Relaxed structures: SrCa11

In SrCa11, one Ca atom in 22 (site 3 of 5) was replaced by Na, Y or Ba. All runs used one cell of 24 atoms, in which the atoms and the lattice relaxed.

SrCa11 (P4/mmm), relaxed in r2SCAN (VASP):
{"group": "P4/mmm", "cell": {"a": 5.648, "c": 16.666}, "sites": [["Ca", "1c", 0.5, 0.5, 0], ["Ca", "2e", 0, 0.5, 0.5], ["Ca", "2g", 0, 0, 0.3362], ["Ca", "2h", 0.5, 0.5, 0.3369], ["Ca", "4i", 0, 0.5, 0.1729], ["Sr", "1a", 0, 0, 0]]}

SrCa11 (P4/mmm), relaxed in PBEsol (GPAW):
{"group": "P4/mmm", "cell": {"a": 5.521, "c": 16.335}, "sites": [["Ca", "1c", 0.5, 0.5, 0], ["Ca", "2e", 0, 0.5, 0.5], ["Ca", "2g", 0, 0, 0.3362], ["Ca", "2h", 0.5, 0.5, 0.3364], ["Ca", "4i", 0, 0.5, 0.1726], ["Sr", "1a", 0, 0, 0]]}

Y substituting for Ca (site 3 of 5) in SrCa11 (P4/mmm), 1 in 22, relaxed in r2SCAN (VASP):
{"group": "I4mm", "cell": {"a": 7.947, "c": 33.246}, "sites": [["Ca", "2a", 0, 0, 0.3313], ["Ca", "2a", 0, 0, 0.6681], ["Ca", "2a", 0, 0, 0.8304], ["Ca", "4b", 0, 0.5, 0.0005], ["Ca", "4b", 0, 0.5, 0.1683], ["Ca", "4b", 0, 0.5, 0.3311], ["Ca", "8c", 0.2468, 0.2468, 0.2484], ["Ca", "8c", 0.2468, 0.2468, 0.0881], ["Ca", "8c", 0.25, 0.25, 0.9136], ["Sr", "2a", 0, 0, 0.0008], ["Sr", "2a", 0, 0, 0.5015], ["Y", "2a", 0, 0, 0.1681]]}

Y substituting for Ca (site 3 of 5) in SrCa11 (P4/mmm), 1 in 22, relaxed in PBEsol (GPAW):
{"group": "I4mm", "cell": {"a": 7.773, "c": 32.524}, "sites": [["Ca", "2a", 0, 0, 0.3314], ["Ca", "2a", 0, 0, 0.6682], ["Ca", "2a", 0, 0, 0.8304], ["Ca", "4b", 0, 0.5, 0.0005], ["Ca", "4b", 0, 0.5, 0.1682], ["Ca", "4b", 0, 0.5, 0.3312], ["Ca", "8c", 0.2466, 0.2466, 0.2483], ["Ca", "8c", 0.2467, 0.2467, 0.088], ["Ca", "8c", 0.25, 0.25, 0.9137], ["Sr", "2a", 0, 0, 0.0008], ["Sr", "2a", 0, 0, 0.5014], ["Y", "2a", 0, 0, 0.168]]}

Ba substituting for Ca (site 3 of 5) in SrCa11 (P4/mmm), 1 in 22, relaxed in r2SCAN (VASP):
{"group": "I4mm", "cell": {"a": 8.044, "c": 33.486}, "sites": [["Ba", "2a", 0, 0, 0.1688], ["Ca", "2a", 0, 0, 0.332], ["Ca", "2a", 0, 0, 0.668], ["Ca", "2a", 0, 0, 0.8339], ["Ca", "4b", 0, 0.5, 0.1684], ["Ca", "4b", 0, 0.5, 0.3329], ["Ca", "4b", 0, 0.5, 0.4986], ["Ca", "8c", 0.245, 0.245, 0.7526], ["Ca", "8c", 0.2454, 0.2454, 0.584], ["Ca", "8c", 0.2497, 0.2497, 0.9134], ["Sr", "2a", 0, 0, 0.4976], ["Sr", "2a", 0, 0, 0.9997]]}

Ba substituting for Ca (site 3 of 5) in SrCa11 (P4/mmm), 1 in 22, relaxed in PBEsol (GPAW):
{"group": "I4mm", "cell": {"a": 7.854, "c": 32.788}, "sites": [["Ba", "2a", 0, 0, 0.1686], ["Ca", "2a", 0, 0, 0.3323], ["Ca", "2a", 0, 0, 0.668], ["Ca", "2a", 0, 0, 0.8338], ["Ca", "4b", 0, 0.5, 0.1682], ["Ca", "4b", 0, 0.5, 0.3329], ["Ca", "4b", 0, 0.5, 0.4988], ["Ca", "8c", 0.2458, 0.2458, 0.7524], ["Ca", "8c", 0.2462, 0.2462, 0.584], ["Ca", "8c", 0.2498, 0.2498, 0.9136], ["Sr", "2a", 0, 0, 0.4979], ["Sr", "2a", 0, 0, 0.9995]]}
